Relaxed point defects in MgBi4O9 (P2/c)

Each is one defect in a periodic cell, named by the atoms that it adds and removes. Nearby atoms may have rearranged, and its site needn't be the most stable one. Unless it was free, the lattice is the bulk crystal's, which may come from another functional.

One interstitial O atom (Bi16Mg4O37, charge +2), loosely relaxed in r2SCAN:
57
Lattice="8.2559 -5.659 0.0698 -8.2559 -5.659 -0.0698 -0.9892 -5.659 -8.5311" pbc="T T T"
O -3.5 -11.731 -8.196
Bi 0.232 -9.551 -8.075
Bi 0.337 -15.215 -8.024
O 3.763 -8.911 -7.992
O -3.129 -14.601 -7.749
O -3.517 -8.363 -7.691
O -0.7 -13.335 -7.55
O -0.71 -7.645 -7.577
Bi -5.347 -12.454 -7.292
Bi 3.052 -12.621 -7.21
O -0.938 -10.66 -6.793
O -0.846 -5.033 -6.765
O 1.333 -8.833 -6.398
O -6.895 -8.725 -6.423
Mg -2.754 -9.94 -6.261
O -4.694 -10.611 -6.114
O 3.745 -10.775 -5.865
Mg 5.652 -10.074 -5.934
Bi -0.392 -12.581 -5.516
Bi -0.319 -7.013 -5.474
O 3.546 -7.746 -5.316
O -4.783 -7.741 -5.194
O -1.913 -8.538 -4.921
Bi -5.866 -9.555 -4.752
Bi 2.453 -9.595 -4.757
O 6.378 -8.523 -4.841
O -2.179 -11.468 -4.639
O -2.06 -5.857 -4.538
O 1.183 -5.453 -4.016
O 1.274 -11.128 -3.923
Bi -3.283 -7.399 -3.758
Bi 4.924 -7.355 -3.771
O -7.204 -8.416 -3.561
O 1.07 -8.419 -3.616
O -4.277 -9.352 -3.305
O 3.864 -9.208 -3.23
Bi -0.479 -10.011 -3.041
Bi -0.532 -4.301 -3.045
O -4.473 -6.295 -2.5
O 3.644 -6.245 -2.52
Mg -6.403 -6.964 -2.268
O 5.949 -8.158 -2.097
Mg 1.831 -7.127 -2.139
O -2.327 -8.326 -2.037
O -0.018 -6.307 -1.829
O -0.008 -11.931 -1.745
Bi -3.978 -4.298 -1.289
Bi 4.078 -4.431 -1.242
O 0.022 -9.169 -1.088
O -0.328 -3.649 -0.944
O 2.558 -2.845 -0.845
O 2.748 -8.404 -0.654
Bi -1.151 -7.403 -0.518
Bi -1.243 -1.698 -0.518
O -5.704 -5.435 -0.33
O 5.464 -5.855 -0.189
O 2.493 -5.48 -0.218

One interstitial O atom (Bi16Mg4O37, charge +4), loosely relaxed in r2SCAN:
57
Lattice="8.2559 -5.659 0.0698 -8.2559 -5.659 -0.0698 -0.9892 -5.659 -8.5311" pbc="T T T"
O 4.487 -11.718 -8.425
O 1.755 -11.262 -8.278
O -3.477 -11.634 -8.238
Bi 0.289 -15.229 -8.059
Bi 0.219 -9.635 -8.013
O -3.679 -8.673 -7.837
O -0.892 -13.451 -7.462
Bi 2.965 -12.945 -7.503
O -0.812 -7.723 -7.53
O -3.386 -14.376 -7.389
O 3.609 -9.446 -7.306
Bi -5.27 -12.426 -7.23
O -1.006 -10.719 -6.802
O -0.753 -5.002 -6.687
O -6.854 -8.58 -6.564
Mg -2.821 -9.985 -6.276
O 1.188 -8.739 -6.336
O 3.685 -10.37 -6.204
O -4.795 -10.578 -6.149
Mg 5.787 -9.969 -5.916
Bi -0.44 -12.541 -5.471
Bi -0.402 -7.018 -5.476
O -4.903 -7.485 -5.429
O 3.338 -7.597 -5.152
O -2.012 -8.537 -4.962
Bi -5.935 -9.472 -4.799
Bi 2.271 -9.458 -4.675
O 6.365 -8.498 -4.723
O -2.249 -11.464 -4.624
O -2.198 -5.81 -4.59
O 1.118 -11.063 -4.015
O 1.157 -5.391 -4.039
Bi -3.383 -7.373 -3.852
Bi 4.872 -7.357 -3.718
O -7.289 -8.354 -3.627
O -4.368 -9.238 -3.452
O 0.884 -8.359 -3.543
O 3.787 -9.252 -3.245
Bi -0.631 -10.004 -3.019
Bi -0.555 -4.304 -3.039
O -4.609 -6.346 -2.55
O 3.592 -6.248 -2.49
Mg 1.774 -7.037 -2.283
Mg -6.487 -7.057 -2.172
O -2.314 -8.154 -2.088
O 5.839 -8.201 -2.038
O -0.093 -11.952 -1.724
O 0.105 -6.181 -1.658
Bi -3.95 -4.45 -1.353
Bi 4.172 -4.482 -1.268
O -0.053 -9.168 -1.071
O -0.311 -3.663 -0.945
O 2.486 -3.051 -0.85
O 2.841 -8.339 -0.582
Bi -1.151 -7.334 -0.537
Bi -1.277 -1.799 -0.489
O -5.725 -5.421 -0.321

One interstitial O atom (Bi16Mg4O37, charge -2), loosely relaxed in r2SCAN:
57
Lattice="8.2559 -5.659 0.0698 -8.2559 -5.659 -0.0698 -0.9892 -5.659 -8.5311" pbc="T T T"
O -3.53 -11.53 -8.49
O 4.946 -11.475 -8.186
Bi 0.325 -15.193 -8.07
Bi 0.361 -9.683 -7.962
O -3.591 -8.578 -7.851
O -3.551 -14.18 -7.826
O -0.741 -13.314 -7.607
O -0.747 -7.758 -7.509
Bi -5.195 -12.669 -7.428
Bi 3.087 -12.423 -7.185
O -1.164 -10.689 -6.919
O -0.826 -4.968 -6.759
O -6.89 -8.698 -6.487
O 1.349 -11.098 -6.417
Mg 5.572 -9.88 -6.419
Mg -2.861 -9.826 -6.404
O 1.352 -8.557 -6.41
O -4.688 -10.633 -6.11
O 3.856 -10.693 -5.875
Bi -0.379 -12.429 -5.631
Bi -0.345 -7.009 -5.456
O -4.789 -7.672 -5.297
O 3.436 -7.741 -5.294
O 6.286 -8.58 -4.982
O -1.993 -8.523 -5.04
Bi 2.339 -9.674 -4.849
Bi -5.871 -9.541 -4.826
O -2.192 -11.481 -4.549
O -2.031 -5.86 -4.431
O 1.208 -5.441 -3.987
Bi 4.928 -7.463 -3.841
Bi -3.302 -7.379 -3.813
O 0.951 -8.44 -3.667
O 1.353 -11.114 -3.631
O -7.139 -8.413 -3.561
O -4.373 -9.272 -3.368
O 3.794 -9.276 -3.301
Bi -0.491 -10.088 -2.974
Bi -0.513 -4.28 -3.031
O 3.716 -6.346 -2.596
O -4.476 -6.34 -2.489
O -2.296 -8.267 -2.172
Mg -6.389 -6.952 -2.175
Mg 1.824 -6.954 -2.193
O 5.974 -8.197 -2.104
O -0.1 -6.355 -1.889
O -0.026 -12.007 -1.697
Bi 4.17 -4.423 -1.319
Bi -4.048 -4.28 -1.326
O -0.206 -9.288 -0.978
O -0.103 -3.622 -0.982
O 2.575 -8.41 -0.807
O 2.321 -5.449 -0.676
O 2.744 -2.783 -0.619
Bi -1.258 -7.391 -0.545
O -5.773 -5.439 -0.379
Bi -1.231 -1.801 -0.444

One interstitial O atom (Bi16Mg4O37, charge -4), loosely relaxed in r2SCAN:
57
Lattice="8.2559 -5.659 0.0698 -8.2559 -5.659 -0.0698 -0.9892 -5.659 -8.5311" pbc="T T T"
O -3.503 -11.514 -8.351
Bi 0.215 -15.225 -8.046
Bi 0.377 -9.654 -7.958
O -3.596 -14.219 -7.815
O -3.521 -8.569 -7.719
O -0.825 -13.342 -7.552
O -0.739 -7.766 -7.44
Bi -5.212 -12.691 -7.339
Bi 3.16 -12.477 -7.22
O -1.088 -10.635 -6.811
O -0.998 -5.012 -6.837
O 1.414 -11.149 -6.607
O -6.994 -8.801 -6.437
O 1.35 -8.549 -6.396
Mg -2.856 -9.921 -6.344
Mg 5.571 -9.742 -6.301
O -4.72 -10.642 -6.071
O 4.141 -11.014 -5.958
Bi -0.279 -12.392 -5.597
O 3.627 -7.802 -5.323
Bi -0.323 -7.147 -5.299
O -4.976 -7.67 -5.227
O -2.092 -8.521 -4.998
Bi 2.42 -9.86 -4.825
Bi -5.917 -9.581 -4.787
O 6.379 -8.628 -4.831
O -2.195 -11.501 -4.61
O -1.96 -5.91 -4.163
O 1.187 -5.502 -3.963
Bi 4.971 -7.47 -3.777
Bi -3.417 -7.317 -3.825
O 0.956 -11.255 -3.738
O 0.689 -8.419 -3.592
O -7.168 -8.467 -3.497
O -4.372 -9.285 -3.386
O 3.885 -9.198 -3.167
Bi -0.662 -10.084 -2.95
Bi -0.573 -4.296 -2.98
O 3.691 -6.329 -2.615
O -4.666 -6.221 -2.583
Mg -6.482 -6.991 -2.167
Mg 1.756 -6.946 -2.207
O 6.062 -8.209 -2.059
O -2.474 -8.134 -2.1
O -0.126 -6.317 -1.781
O 0 -11.964 -1.551
Bi 4.149 -4.431 -1.325
Bi -4.108 -4.26 -1.244
O -0.293 -9.269 -0.967
O -0.128 -3.633 -0.927
O 2.483 -8.431 -0.801
O 2.252 -5.392 -0.781
O 2.703 -2.73 -0.622
Bi -1.308 -7.386 -0.509
Bi -1.195 -1.808 -0.381
O -5.805 -5.425 -0.296
O 5.696 -5.906 -0.132

One interstitial O atom (Bi16Mg4O37, charge +1, atomic moments summing to 0.9 μB), loosely relaxed in r2SCAN:
57
Lattice="8.2559 -5.659 0.0698 -8.2559 -5.659 -0.0698 -0.9892 -5.659 -8.5311" pbc="T T T"
O -3.521 -11.715 -8.196
Bi 0.244 -9.576 -8.088
Bi 0.337 -15.221 -8.032
O 3.801 -8.84 -7.917
O -3.086 -14.522 -7.712
O -3.554 -8.48 -7.728
O -0.677 -13.321 -7.567
O -0.72 -7.681 -7.558
Bi -5.37 -12.458 -7.277
Bi 3.078 -12.637 -7.247
O -0.954 -10.678 -6.816
O -0.843 -5.045 -6.777
O 1.312 -8.852 -6.383
O -6.911 -8.744 -6.423
Mg -2.771 -9.953 -6.29
O -4.695 -10.632 -6.088
Mg 5.645 -10.09 -5.967
O 3.725 -10.76 -5.872
Bi -0.397 -12.576 -5.523
Bi -0.327 -7.034 -5.47
O 3.524 -7.752 -5.313
O -4.803 -7.707 -5.237
O -1.925 -8.544 -4.949
O 6.373 -8.53 -4.855
Bi 2.441 -9.603 -4.75
Bi -5.859 -9.538 -4.755
O -2.182 -11.48 -4.652
O -2.068 -5.86 -4.565
O 1.166 -5.433 -4.051
O 1.249 -11.127 -3.917
Bi -3.304 -7.398 -3.788
Bi 4.913 -7.364 -3.778
O -7.203 -8.404 -3.551
O 1.061 -8.424 -3.6
O -4.282 -9.322 -3.356
O 3.873 -9.234 -3.244
Bi -0.529 -4.287 -3.064
Bi -0.493 -10.019 -3.019
O -4.489 -6.298 -2.52
O 3.636 -6.289 -2.544
Mg -6.409 -6.966 -2.217
O -2.265 -8.226 -2.086
O 5.941 -8.144 -2.095
Mg 1.841 -7.13 -2.117
O 0.015 -6.266 -1.824
O -0.02 -11.937 -1.72
Bi -3.968 -4.307 -1.294
Bi 4.119 -4.418 -1.23
O 0.021 -9.144 -1.087
O -0.333 -3.663 -0.949
O 2.538 -2.819 -0.808
O 2.76 -8.416 -0.655
Bi -1.14 -7.35 -0.526
Bi -1.246 -1.732 -0.487
O -5.715 -5.435 -0.362
O 2.467 -5.498 -0.233
O 5.624 -5.877 0.036

One interstitial O atom (Bi16Mg4O37, charge +3, atomic moments summing to 0.9 μB), loosely relaxed in r2SCAN:
57
Lattice="8.2559 -5.659 0.0698 -8.2559 -5.659 -0.0698 -0.9892 -5.659 -8.5311" pbc="T T T"
O -3.526 -11.665 -8.244
Bi 0.243 -9.561 -8.051
Bi 0.266 -15.246 -8.05
O -3.594 -8.544 -7.82
O -0.845 -13.394 -7.51
O -0.813 -7.693 -7.522
O -3.352 -14.399 -7.371
Bi 2.954 -12.867 -7.428
O 3.612 -9.417 -7.324
Bi -5.335 -12.394 -7.243
O -0.983 -10.669 -6.829
O -0.823 -5.049 -6.714
O -6.918 -8.714 -6.493
Mg -2.798 -9.93 -6.314
O 1.192 -8.761 -6.298
O 3.654 -10.377 -6.229
O -4.753 -10.573 -6.136
Mg 5.756 -10.006 -5.887
Bi -0.403 -12.52 -5.524
Bi -0.427 -7.002 -5.457
O -4.852 -7.633 -5.287
O 3.358 -7.588 -5.153
O -1.983 -8.557 -4.9
Bi -5.927 -9.497 -4.77
O 6.412 -8.493 -4.785
O -2.204 -11.467 -4.638
Bi 2.298 -9.409 -4.636
O -2.226 -5.849 -4.596
O 1.188 -11.059 -4.031
O 1.184 -5.415 -3.951
Bi -3.38 -7.423 -3.785
Bi 4.922 -7.368 -3.751
O -7.254 -8.366 -3.581
O -4.378 -9.32 -3.352
O 0.969 -8.377 -3.405
O 3.943 -9.335 -3.34
Bi -0.577 -10.034 -2.998
Bi -0.568 -4.276 -3.049
O -4.565 -6.318 -2.516
O 3.652 -6.292 -2.499
Mg -6.426 -7.051 -2.158
O 5.921 -8.203 -2.083
Mg 1.765 -6.931 -2.122
O -2.447 -8.308 -1.986
O -0.123 -6.286 -1.798
O -0.01 -11.935 -1.741
Bi 4.096 -4.488 -1.268
Bi -4 -4.388 -1.337
O -0.222 -9.287 -0.966
O -0.221 -3.586 -1.002
O 2.703 -8.42 -0.661
O 2.632 -2.82 -0.711
Bi -1.231 -7.405 -0.511
Bi -1.253 -1.734 -0.522
O -5.726 -5.455 -0.278
O 2.399 -5.511 -0.294
O 5.506 -5.938 -0.108

One interstitial O atom (Bi16Mg4O37, charge -1, atomic moments summing to 0.9 μB), loosely relaxed in r2SCAN:
57
Lattice="8.2559 -5.659 0.0698 -8.2559 -5.659 -0.0698 -0.9892 -5.659 -8.5311" pbc="T T T"
O -3.538 -11.532 -8.448
O 4.916 -11.476 -8.18
Bi 0.331 -15.208 -8.066
Bi 0.339 -9.677 -8.001
O -3.61 -8.565 -7.856
O -3.559 -14.182 -7.83
O -0.75 -13.331 -7.59
O -0.76 -7.764 -7.501
Bi -5.199 -12.676 -7.425
Bi 3.097 -12.436 -7.18
O -1.159 -10.699 -6.935
O -0.83 -4.994 -6.768
O -6.895 -8.695 -6.484
O 1.343 -11.09 -6.408
Mg 5.571 -9.879 -6.414
Mg -2.865 -9.833 -6.415
O 1.349 -8.611 -6.405
O -4.691 -10.653 -6.105
O 3.847 -10.699 -5.871
Bi -0.391 -12.436 -5.643
Bi -0.345 -7.019 -5.46
O 3.451 -7.751 -5.303
O -4.78 -7.686 -5.311
O 6.312 -8.563 -4.983
O -1.984 -8.527 -5.04
Bi 2.36 -9.67 -4.808
Bi -5.876 -9.551 -4.828
O -2.167 -11.484 -4.577
O -2.019 -5.867 -4.469
O 1.188 -5.45 -3.999
Bi 4.929 -7.453 -3.837
Bi -3.303 -7.381 -3.817
O 0.949 -8.432 -3.665
O 1.333 -11.113 -3.639
O -7.152 -8.411 -3.575
O -4.377 -9.266 -3.373
O 3.815 -9.267 -3.29
Bi -0.503 -10.071 -2.963
Bi -0.522 -4.282 -3.041
O 3.719 -6.328 -2.605
O -4.476 -6.328 -2.505
O -2.29 -8.252 -2.174
Mg -6.39 -6.947 -2.179
Mg 1.826 -6.946 -2.184
O 5.976 -8.183 -2.108
O -0.096 -6.337 -1.867
O -0.026 -11.988 -1.687
Bi 4.184 -4.41 -1.324
Bi -4.037 -4.281 -1.313
O -0.201 -9.278 -0.97
O -0.116 -3.606 -0.996
O 2.585 -8.413 -0.796
O 2.344 -5.449 -0.66
O 2.745 -2.777 -0.615
Bi -1.259 -7.386 -0.539
O -5.751 -5.449 -0.365
Bi -1.233 -1.788 -0.448

One interstitial O atom (Bi16Mg4O37, charge -3, atomic moments summing to 0.9 μB), loosely relaxed in r2SCAN:
57
Lattice="8.2559 -5.659 0.0698 -8.2559 -5.659 -0.0698 -0.9892 -5.659 -8.5311" pbc="T T T"
O -3.524 -11.519 -8.395
Bi 0.241 -15.222 -8.028
Bi 0.353 -9.672 -7.961
O -3.598 -14.205 -7.832
O -3.551 -8.565 -7.732
O -0.829 -13.349 -7.536
O -0.738 -7.746 -7.482
Bi -5.221 -12.676 -7.372
Bi 3.106 -12.467 -7.201
O -1.127 -10.661 -6.847
O -0.973 -4.997 -6.791
O 1.37 -11.129 -6.52
O -6.98 -8.756 -6.43
O 1.333 -8.544 -6.399
Mg -2.874 -9.908 -6.35
Mg 5.55 -9.737 -6.326
O -4.737 -10.642 -6.084
O 3.986 -10.849 -5.939
Bi -0.333 -12.407 -5.6
Bi -0.355 -7.088 -5.37
O 3.57 -7.804 -5.326
O -4.908 -7.661 -5.233
O -2.053 -8.525 -5.012
O 6.348 -8.607 -4.856
Bi 2.369 -9.777 -4.838
Bi -5.907 -9.562 -4.785
O -2.22 -11.494 -4.591
O -2.003 -5.897 -4.245
O 1.188 -5.481 -3.963
Bi 4.941 -7.473 -3.789
Bi -3.376 -7.365 -3.793
O 1.157 -11.196 -3.656
O 0.8 -8.428 -3.623
O -7.16 -8.45 -3.501
O -4.364 -9.303 -3.376
O 3.815 -9.246 -3.22
Bi -0.558 -4.305 -2.999
Bi -0.58 -10.072 -2.95
O 3.692 -6.348 -2.59
O -4.579 -6.302 -2.492
Mg 1.777 -6.956 -2.188
O -2.377 -8.217 -2.13
O 5.978 -8.24 -2.056
Mg -6.451 -6.997 -2.133
O -0.12 -6.339 -1.814
O -0.044 -12.014 -1.635
Bi 4.162 -4.439 -1.303
Bi -4.111 -4.29 -1.274
O -0.258 -9.276 -0.96
O -0.144 -3.649 -0.941
O 2.503 -8.431 -0.774
O 2.283 -5.432 -0.714
O 2.703 -2.763 -0.613
Bi -1.298 -7.387 -0.514
Bi -1.231 -1.825 -0.406
O -5.823 -5.446 -0.308
O 5.742 -5.878 0.015

Mg in place of one Bi atom (Bi15Mg5O36, charge -1), loosely relaxed in r2SCAN:
56
Lattice="8.2559 -5.659 0.0698 -8.2559 -5.659 -0.0698 -0.9892 -5.659 -8.5311" pbc="T T T"
O 4.767 -11.508 -8.244
Bi 0.331 -15.253 -8.091
Bi 0.271 -9.585 -8.003
O -3.576 -14.073 -7.757
O -3.533 -8.5 -7.731
O -0.776 -13.343 -7.559
O -0.743 -7.69 -7.529
Bi -5.233 -12.522 -7.389
Bi 3.067 -12.719 -7.311
O -1.063 -10.699 -6.839
O -0.922 -5.006 -6.812
O -6.951 -8.799 -6.428
Mg 5.467 -9.936 -6.331
Mg -2.813 -9.82 -6.328
O 1.248 -8.871 -6.276
O -4.643 -10.647 -6.073
O 3.594 -10.655 -5.994
Bi -0.477 -12.629 -5.507
Bi -0.412 -6.935 -5.493
O -4.826 -7.728 -5.297
O 3.415 -7.7 -5.18
O -1.975 -8.527 -4.971
O 6.287 -8.572 -4.916
Bi -5.886 -9.574 -4.776
Bi 2.447 -9.585 -4.641
O -2.169 -5.842 -4.618
O -2.178 -11.565 -4.496
O 1.144 -5.446 -4.018
O 1.212 -11.127 -3.901
Bi -3.364 -7.375 -3.811
Bi 4.879 -7.476 -3.681
O -7.231 -8.427 -3.55
O 1.075 -8.438 -3.447
O -4.39 -9.291 -3.317
O 3.921 -9.339 -3.149
Bi -0.51 -9.993 -3.009
Bi -0.567 -4.312 -3.006
O -4.598 -6.316 -2.581
O 3.697 -6.318 -2.416
O -2.29 -8.184 -2.165
Mg -6.438 -6.996 -2.152
O 5.999 -8.238 -2.046
Mg 1.859 -7.09 -1.978
O -0.046 -11.939 -1.725
O -0.02 -6.288 -1.741
Mg -4.33 -4.597 -1.44
Bi 4.185 -4.372 -1.198
O -0.207 -9.232 -0.982
O -0.166 -3.586 -0.974
O 2.714 -8.465 -0.652
O 2.652 -2.769 -0.641
Bi -1.291 -7.334 -0.5
Bi -1.249 -1.732 -0.466
O -5.776 -5.519 -0.348
O 2.441 -5.469 -0.274
O -2.77 -5.809 -0.173

Mg in place of one Bi atom (Bi15Mg5O36, charge -3), loosely relaxed in r2SCAN:
56
Lattice="8.2559 -5.659 0.0698 -8.2559 -5.659 -0.0698 -0.9892 -5.659 -8.5311" pbc="T T T"
O 4.704 -11.557 -8.281
O -3.374 -11.592 -8.151
Mg 0.284 -15.282 -7.98
Bi 0.275 -9.597 -8.037
O -3.648 -14.274 -7.881
O -3.607 -8.577 -7.791
O -0.687 -7.696 -7.597
O -0.821 -13.46 -7.466
Bi 2.923 -12.853 -7.357
Bi -5.193 -12.601 -7.353
O -0.99 -5.089 -6.812
O -0.898 -10.691 -6.747
Mg -2.813 -10.075 -6.365
Mg 5.489 -9.934 -6.419
O 1.402 -8.886 -6.401
O -6.99 -8.783 -6.437
O -4.742 -10.656 -6.081
O 3.676 -10.678 -5.921
Bi -0.464 -6.756 -5.589
Bi -0.449 -12.709 -5.527
O -4.907 -7.669 -5.255
O 3.433 -7.711 -5.233
O -2.077 -8.496 -5.147
O 6.249 -8.587 -4.913
Bi -5.955 -9.521 -4.804
O -2.26 -11.537 -4.719
Bi 2.447 -9.61 -4.689
O -2.103 -5.863 -4.382
O 1.086 -5.427 -4.072
O 1.309 -11.133 -3.803
Bi -3.345 -7.454 -3.84
Bi 4.882 -7.399 -3.747
O -7.233 -8.452 -3.451
O -4.382 -9.351 -3.368
O 1.144 -8.45 -3.45
O 3.886 -9.262 -3.184
Bi -0.563 -4.364 -2.974
Bi -0.415 -9.98 -2.913
O -4.487 -6.383 -2.517
O 3.648 -6.309 -2.49
O -2.27 -8.241 -2.157
O 6.027 -8.094 -2.112
Mg -6.373 -6.878 -2.031
Mg 1.875 -7.17 -1.896
O -0.039 -11.959 -1.712
O 0.003 -6.323 -1.709
Bi -4.118 -4.367 -1.171
Bi 4.185 -4.377 -1.224
O 0.006 -9.201 -0.988
O -0.305 -3.68 -0.896
O 2.616 -2.808 -0.718
O 2.829 -8.376 -0.545
Bi -1.194 -7.495 -0.456
O -5.775 -5.458 -0.38
Bi -1.255 -1.725 -0.443
O 2.434 -5.5 -0.305

Mg in place of one Bi atom (Bi15Mg5O36, charge -2, atomic moments summing to 0.9 μB), loosely relaxed in r2SCAN:
56
Lattice="8.2559 -5.659 0.0698 -8.2559 -5.659 -0.0698 -0.9892 -5.659 -8.5311" pbc="T T T"
O -3.385 -11.59 -8.169
O 4.691 -11.579 -8.247
Mg 0.283 -15.27 -7.977
Bi 0.284 -9.607 -8.027
O -3.658 -14.28 -7.897
O -3.603 -8.598 -7.801
O -0.689 -7.696 -7.588
O -0.84 -13.464 -7.451
Bi 2.953 -12.87 -7.36
Bi -5.19 -12.609 -7.357
O -1.016 -5.106 -6.838
O -0.898 -10.686 -6.737
Mg -2.813 -10.072 -6.358
Mg 5.468 -9.908 -6.402
O -6.985 -8.756 -6.445
O 1.393 -8.848 -6.397
O -4.751 -10.668 -6.083
O 3.651 -10.704 -5.925
Bi -0.48 -6.781 -5.584
Bi -0.462 -12.697 -5.517
O -4.875 -7.686 -5.295
O 3.457 -7.736 -5.259
O -2.062 -8.476 -5.147
O 6.25 -8.589 -4.895
Bi -5.956 -9.531 -4.81
O -2.268 -11.53 -4.712
Bi 2.432 -9.606 -4.691
O -2.102 -5.854 -4.382
O 1.05 -5.428 -4.121
O 1.297 -11.129 -3.805
Bi -3.345 -7.444 -3.834
Bi 4.874 -7.395 -3.746
O -7.23 -8.461 -3.466
O 1.124 -8.439 -3.468
O -4.386 -9.331 -3.374
O 3.868 -9.254 -3.182
Bi -0.566 -4.37 -2.973
Bi -0.426 -9.978 -2.912
O -4.497 -6.372 -2.52
O 3.623 -6.301 -2.499
O -2.264 -8.228 -2.161
O 6.002 -8.094 -2.096
Mg -6.377 -6.89 -2.038
Mg 1.87 -7.185 -1.899
O -0.038 -11.956 -1.703
O 0.022 -6.306 -1.694
Bi -4.059 -4.388 -1.189
Bi 4.193 -4.376 -1.224
O 0.029 -9.182 -0.997
O -0.282 -3.671 -0.897
O 2.619 -2.823 -0.721
O 2.855 -8.382 -0.527
Bi -1.188 -7.488 -0.457
O -5.749 -5.432 -0.362
Bi -1.248 -1.737 -0.446
O 2.483 -5.521 -0.227

Mg in place of one O atom (Bi16Mg5O35, charge +2), loosely relaxed in r2SCAN:
56
Lattice="8.2559 -5.659 0.0698 -8.2559 -5.659 -0.0698 -0.9892 -5.659 -8.5311" pbc="T T T"
O 4.823 -11.54 -8.266
O -3.304 -11.496 -8.159
Bi 0.265 -15.428 -7.973
Bi 0.37 -9.679 -7.948
O -3.518 -8.564 -7.893
O -3.62 -14.148 -7.76
O -0.388 -7.408 -7.772
O -0.645 -13.461 -7.606
Bi 3.032 -12.714 -7.261
Bi -5.042 -12.541 -7.308
O -0.942 -10.697 -6.772
O -1.118 -5.015 -6.56
Mg -2.794 -9.962 -6.407
O -6.924 -8.762 -6.404
Mg 5.363 -9.852 -6.331
O 1.226 -8.67 -6.295
O -4.688 -10.578 -6.131
O 3.554 -10.591 -5.948
Bi -0.511 -12.676 -5.587
Bi -0.602 -6.853 -5.48
O -2.267 -8.355 -5.173
O 3.342 -7.528 -5.212
O 6.143 -8.473 -4.994
O -5.173 -7.502 -5.004
Bi -5.927 -9.64 -4.77
Bi 2.39 -9.427 -4.728
O -2.189 -11.42 -4.62
O 0.992 -10.953 -4.357
O -2.207 -5.833 -4.108
O 1.122 -5.538 -3.996
Bi 4.894 -7.293 -3.795
Bi -3.511 -7.378 -3.686
O -7.356 -8.54 -3.636
Mg -6.523 -6.803 -3.553
O -4.42 -9.324 -3.303
O 3.932 -9.171 -3.256
O 1.136 -8.491 -3.288
Bi -0.535 -9.905 -3.022
Bi -0.525 -4.494 -2.909
O 3.703 -6.276 -2.467
O -5.002 -6.384 -2.369
O -2.379 -8.139 -2.087
O 5.974 -8.097 -2.044
Mg 1.941 -7.082 -1.907
O 0.264 -11.962 -1.822
O 0.063 -6.321 -1.646
Bi -3.717 -3.988 -1.27
Bi 4.314 -4.438 -1.185
Mg -6.346 -6.945 -0.951
O -0.335 -9.336 -0.931
O -0.111 -3.59 -0.892
O 2.973 -8.372 -0.573
O 2.812 -2.931 -0.493
Bi -1.12 -1.676 -0.476
Bi -1.209 -7.432 -0.444
O 2.581 -5.574 -0.159

Mg in place of one O atom (Bi16Mg5O35, charge +4), loosely relaxed in r2SCAN:
56
Lattice="8.2559 -5.659 0.0698 -8.2559 -5.659 -0.0698 -0.9892 -5.659 -8.5311" pbc="T T T"
O 4.906 -11.403 -8.379
Bi 0.281 -9.636 -8.02
Bi 0.112 -15.137 -7.78
O -3.436 -8.365 -7.654
O -0.498 -7.456 -7.715
O -3.366 -13.981 -7.636
O -0.618 -13.152 -7.597
Bi -5.022 -12.587 -7.258
Bi 3.232 -12.443 -7.141
O -1.053 -10.619 -6.782
O -6.682 -8.661 -6.64
O -1.008 -4.908 -6.518
O 1.23 -8.697 -6.351
Mg -2.78 -9.773 -6.333
Mg 5.437 -9.779 -6.192
O -4.562 -10.629 -6.109
O 3.619 -10.514 -5.987
Bi -0.569 -12.462 -5.485
Bi -0.438 -7.009 -5.445
O 3.336 -7.531 -5.098
O -5.024 -7.463 -5.017
Bi -5.851 -9.59 -4.88
O -2.013 -8.521 -4.938
O 6.18 -8.45 -4.856
Bi 2.351 -9.421 -4.755
O -2.195 -11.421 -4.371
O 1.051 -10.985 -4.263
O -2.19 -5.845 -4.288
O 1.149 -5.447 -4.092
O -7.343 -8.458 -3.889
Bi -3.354 -7.438 -3.682
O 0.889 -8.365 -3.599
Bi 4.858 -7.354 -3.637
Mg -6.394 -6.828 -3.449
O -4.45 -9.299 -3.316
O 3.704 -9.21 -3.159
Bi -0.623 -4.268 -3.084
Bi -0.572 -9.979 -2.964
Mg 1.651 -6.762 -2.635
O -4.746 -6.332 -2.369
O 3.586 -6.368 -2.337
O -2.284 -8.263 -2.058
O 5.965 -8.204 -2.036
O 0.247 -12.016 -1.816
O -0.054 -6.191 -1.83
Bi -3.942 -4.485 -1.306
Bi 4.194 -4.442 -1.188
O 0.036 -9.15 -0.991
O -0.154 -3.571 -0.994
Mg -6.448 -6.792 -0.747
O 2.725 -2.843 -0.555
Bi -1.157 -7.313 -0.526
Bi -1.185 -1.71 -0.502
O -2.547 -5.793 -0.084
O 2.546 -5.512 -0.062
O -5.737 -5.096 -0.126
